Relaxed structures: P63/mmc Zr(10-10) on I-42m Zr3GeO8(001)

3 cells of Zr(10-10) on 2 of Zr3GeO8(001), with [0001] along [100]; the film is strained by +3.2% and −2.5% in the plane and −0.6% along its normal. The learned potential PET-MAD placed the film on the substrate, for up to three pairs of terminations. DFT then relaxed up to 6 Å on each side of the interface, with the rest of the substrate held and the rest of the film rigid, and the same atoms of each slab alone.

The interface (Ge8O64Zr54), relaxed in r2SCAN+rVV10:
126
Lattice="5.0088 0 0 0 10.0177 0 0 0 48" pbc="T T F"
O 1.163 1.177 7.364
O 3.839 3.853 7.365
O 1.163 6.186 7.364
O 3.839 8.861 7.365
Zr 2.498 0.009 8.322
Zr 5.004 2.514 8.323
Zr 2.498 5.018 8.322
Zr 5.004 7.523 8.323
O 3.505 1.508 9.214
O 1.502 3.511 9.213
O 3.505 6.516 9.214
O 1.502 8.52 9.213
O 1.074 1.077 10.04
O 3.936 3.934 10.04
O 1.074 6.085 10.04
O 3.936 8.943 10.04
Zr 2.503 2.506 10.927
Zr 2.503 7.514 10.927
Ge 0 0 10.951
Ge 0 5.009 10.951
O 3.93 1.078 11.863
O 1.079 3.932 11.863
O 3.93 6.087 11.863
O 1.079 8.941 11.863
O 1.519 1.519 12.606
O 3.49 3.49 12.606
O 1.519 6.528 12.606
O 3.49 8.499 12.606
Zr 2.504 0 13.558
Zr 0 2.504 13.558
Zr 2.504 5.009 13.558
Zr 0 7.513 13.558
O 4.023 0.986 14.51
O 0.986 4.023 14.51
O 4.023 5.994 14.51
O 0.986 9.032 14.51
O 1.435 1.435 15.235
O 3.573 3.573 15.235
O 1.435 6.444 15.235
O 3.573 8.582 15.235
Zr 0 0 16.172
Ge 2.504 2.504 16.172
Zr 0 5.009 16.172
Ge 2.504 7.513 16.172
O 3.573 1.435 17.109
O 1.435 3.573 17.109
O 3.573 6.444 17.109
O 1.435 8.582 17.109
O 0.986 0.986 17.834
O 4.023 4.023 17.834
O 0.986 5.994 17.834
O 4.023 9.032 17.834
Zr 2.504 0 18.785
Zr 0 2.504 18.785
Zr 2.504 5.009 18.785
Zr 0 7.513 18.785
O 3.49 1.519 19.737
O 1.519 3.49 19.737
O 3.49 6.528 19.737
O 1.519 8.499 19.737
O 1.069 1.069 20.462
O 3.94 3.94 20.462
O 1.069 6.078 20.462
O 3.94 8.949 20.462
Ge 0 0 21.399
Zr 2.504 2.504 21.399
Ge 0 5.009 21.399
Zr 2.504 7.513 21.399
O 3.965 1.099 22.321
O 3.965 6.094 22.332
O 1.038 3.931 22.355
O 1.047 8.96 22.362
O 3.483 3.519 23.011
O 1.533 6.505 23.002
O 3.493 8.504 23.024
O 1.594 1.541 23.171
Zr 4.966 2.535 23.959
Zr 2.473 5.007 24.004
Zr 5.005 7.491 23.971
Zr 2.615 0.013 24.076
O 4.301 0.888 24.893
O 4.025 5.929 24.943
O 1.139 3.821 25.047
O 1.228 8.806 25.036
O 1.413 6.3 25.524
O 3.752 8.543 25.555
O 3.725 3.451 25.66
O 1.847 1.05 26.032
Ge 2.413 7.589 26.421
Zr 0.067 4.956 26.529
Zr 0.086 9.884 26.623
Ge 2.602 2.536 26.805
O 4.047 1.468 27.564
O 1.36 5.596 28.143
O 3.958 8.926 28.202
O 4.519 3.957 28.372
Zr 2.623 0.426 28.918
Zr 2.634 7.273 28.943
Zr 2.544 4.125 29.123
Zr 0.075 2.175 29.446
Zr 0.015 5.687 29.807
Zr 0.251 8.878 29.826
Zr 2.615 2.193 31.621
Zr 2.576 5.654 31.802
Zr 2.651 8.923 31.809
Zr 0.08 3.859 32.424
Zr 0.137 0.632 32.528
Zr 0.099 7.271 32.655
Zr 2.612 0.587 34.505
Zr 2.612 3.926 34.505
Zr 2.612 7.266 34.505
Zr 0.106 2.262 35.365
Zr 0.106 5.601 35.365
Zr 0.106 8.94 35.365
Zr 2.609 2.25 37.298
Zr 2.609 5.589 37.298
Zr 2.609 8.929 37.298
Zr 0.104 0.583 38.076
Zr 0.104 3.922 38.076
Zr 0.104 7.261 38.076
Zr 2.616 0.575 39.97
Zr 2.616 3.914 39.97
Zr 2.616 7.254 39.97
Zr 0.113 2.248 40.697
Zr 0.113 5.587 40.697
Zr 0.113 8.926 40.697

The strained slab of P63/mmc Zr(10-10) alone (Zr30), relaxed in r2SCAN+rVV10:
30
Lattice="5.0088 0 0 0 10.0177 0 0 0 25.6" pbc="T T F"
Zr 2.664 0.522 6.865
Zr 2.664 3.861 6.865
Zr 2.664 7.2 6.865
Zr 0.159 2.192 7.689
Zr 0.159 5.532 7.689
Zr 0.159 8.871 7.689
Zr 2.662 2.188 9.587
Zr 2.662 5.527 9.587
Zr 2.662 8.866 9.587
Zr 0.157 0.52 10.449
Zr 0.157 3.859 10.449
Zr 0.157 7.198 10.449
Zr 2.663 0.517 12.37
Zr 2.663 3.856 12.37
Zr 2.663 7.195 12.37
Zr 0.157 2.191 13.231
Zr 0.157 5.53 13.231
Zr 0.157 8.87 13.231
Zr 2.66 2.18 15.164
Zr 2.66 5.519 15.164
Zr 2.66 8.858 15.164
Zr 0.154 0.512 15.941
Zr 0.154 3.852 15.941
Zr 0.154 7.191 15.941
Zr 2.666 0.505 17.835
Zr 2.666 3.844 17.835
Zr 2.666 7.183 17.835
Zr 0.164 2.177 18.562
Zr 0.164 5.516 18.562
Zr 0.164 8.855 18.562

The interface (Ge8O64Zr54), relaxed in r2SCAN+rVV10:
126
Lattice="5.0088 0 0 0 10.0177 0 0 0 48" pbc="T T F"
O 1.334 1.342 7.395
O 3.663 3.671 7.394
O 1.334 6.351 7.395
O 3.663 8.68 7.394
Ge 2.499 2.505 8.101
Ge 2.499 7.514 8.101
Zr 5.003 0.002 8.331
Zr 5.003 5.011 8.331
O 3.58 1.425 9.062
O 1.418 3.585 9.063
O 3.58 6.434 9.062
O 1.418 8.594 9.063
O 0.961 0.966 9.997
O 4.038 4.044 9.996
O 0.961 5.975 9.997
O 4.038 9.053 9.996
Zr 2.501 0.003 10.887
Zr 5.007 2.507 10.887
Zr 2.501 5.012 10.887
Zr 5.007 7.516 10.887
O 3.478 1.532 11.817
O 1.53 3.48 11.816
O 3.478 6.541 11.817
O 1.53 8.489 11.816
O 1.069 1.069 12.579
O 3.94 3.94 12.579
O 1.069 6.078 12.579
O 3.94 8.949 12.579
Ge 0 0 13.516
Zr 2.504 2.504 13.516
Ge 0 5.009 13.516
Zr 2.504 7.513 13.516
O 3.94 1.069 14.453
O 1.069 3.94 14.453
O 3.94 6.078 14.453
O 1.069 8.949 14.453
O 1.519 1.519 15.178
O 3.49 3.49 15.178
O 1.519 6.528 15.178
O 3.49 8.499 15.178
Zr 2.504 0 16.13
Zr 0 2.504 16.13
Zr 2.504 5.009 16.13
Zr 0 7.513 16.13
O 4.023 0.986 17.082
O 0.986 4.023 17.082
O 4.023 5.994 17.082
O 0.986 9.032 17.082
O 1.435 1.435 17.807
O 3.573 3.573 17.807
O 1.435 6.444 17.807
O 3.573 8.582 17.807
Zr 0 0 18.744
Ge 2.504 2.504 18.744
Zr 0 5.009 18.744
Ge 2.504 7.513 18.744
O 3.573 1.435 19.68
O 1.435 3.573 19.68
O 3.573 6.444 19.68
O 1.435 8.582 19.68
O 0.986 0.986 20.405
O 4.023 4.023 20.405
O 0.986 5.994 20.405
O 4.023 9.032 20.405
Zr 2.504 0 21.357
Zr 0 2.504 21.357
Zr 2.504 5.009 21.357
Zr 0 7.513 21.357
O 3.49 1.498 22.336
O 1.521 3.478 22.285
O 3.47 6.557 22.278
O 1.501 8.536 22.34
O 3.931 3.931 22.991
O 1.057 6.105 22.993
O 1.041 1.086 23.081
O 3.942 8.951 23.078
Ge 5.001 5.016 23.898
Ge 4.998 0.007 24.008
Zr 2.476 2.51 23.979
Zr 2.514 7.521 23.979
O 1.095 3.989 24.809
O 3.896 6.044 24.805
O 3.934 1.013 25.014
O 1.058 9.019 25.013
O 3.501 3.444 25.588
O 1.493 6.592 25.597
O 1.504 1.592 25.71
O 3.482 8.447 25.705
Zr 2.496 5.013 26.37
Zr 2.492 0.009 26.505
Zr 0.055 7.559 26.643
Zr 4.929 2.474 26.652
O 1.083 3.998 27.404
O 3.902 6.045 27.396
O 3.619 1.321 27.882
O 1.354 8.72 27.874
Zr 2.36 3.069 28.969
Zr 2.635 6.981 28.972
Zr 4.984 5.016 29.103
Zr 2.475 0.015 29.366
Zr 4.905 1.721 29.773
Zr 0.072 8.302 29.759
Zr 2.468 5.03 31.454
Zr 2.473 1.764 31.832
Zr 2.458 8.293 31.831
Zr 4.97 0.019 32.434
Zr 4.987 3.442 32.425
Zr 4.95 6.613 32.428
Zr 2.466 0.015 34.437
Zr 2.466 3.354 34.437
Zr 2.466 6.694 34.437
Zr 4.969 1.69 35.297
Zr 4.969 5.029 35.297
Zr 4.969 8.368 35.297
Zr 2.464 1.678 37.23
Zr 2.464 5.017 37.23
Zr 2.464 8.357 37.23
Zr 4.967 0.011 38.007
Zr 4.967 3.35 38.007
Zr 4.967 6.689 38.007
Zr 2.47 0.003 39.901
Zr 2.47 3.342 39.901
Zr 2.47 6.682 39.901
Zr 4.976 1.676 40.628
Zr 4.976 5.015 40.628
Zr 4.976 8.354 40.628
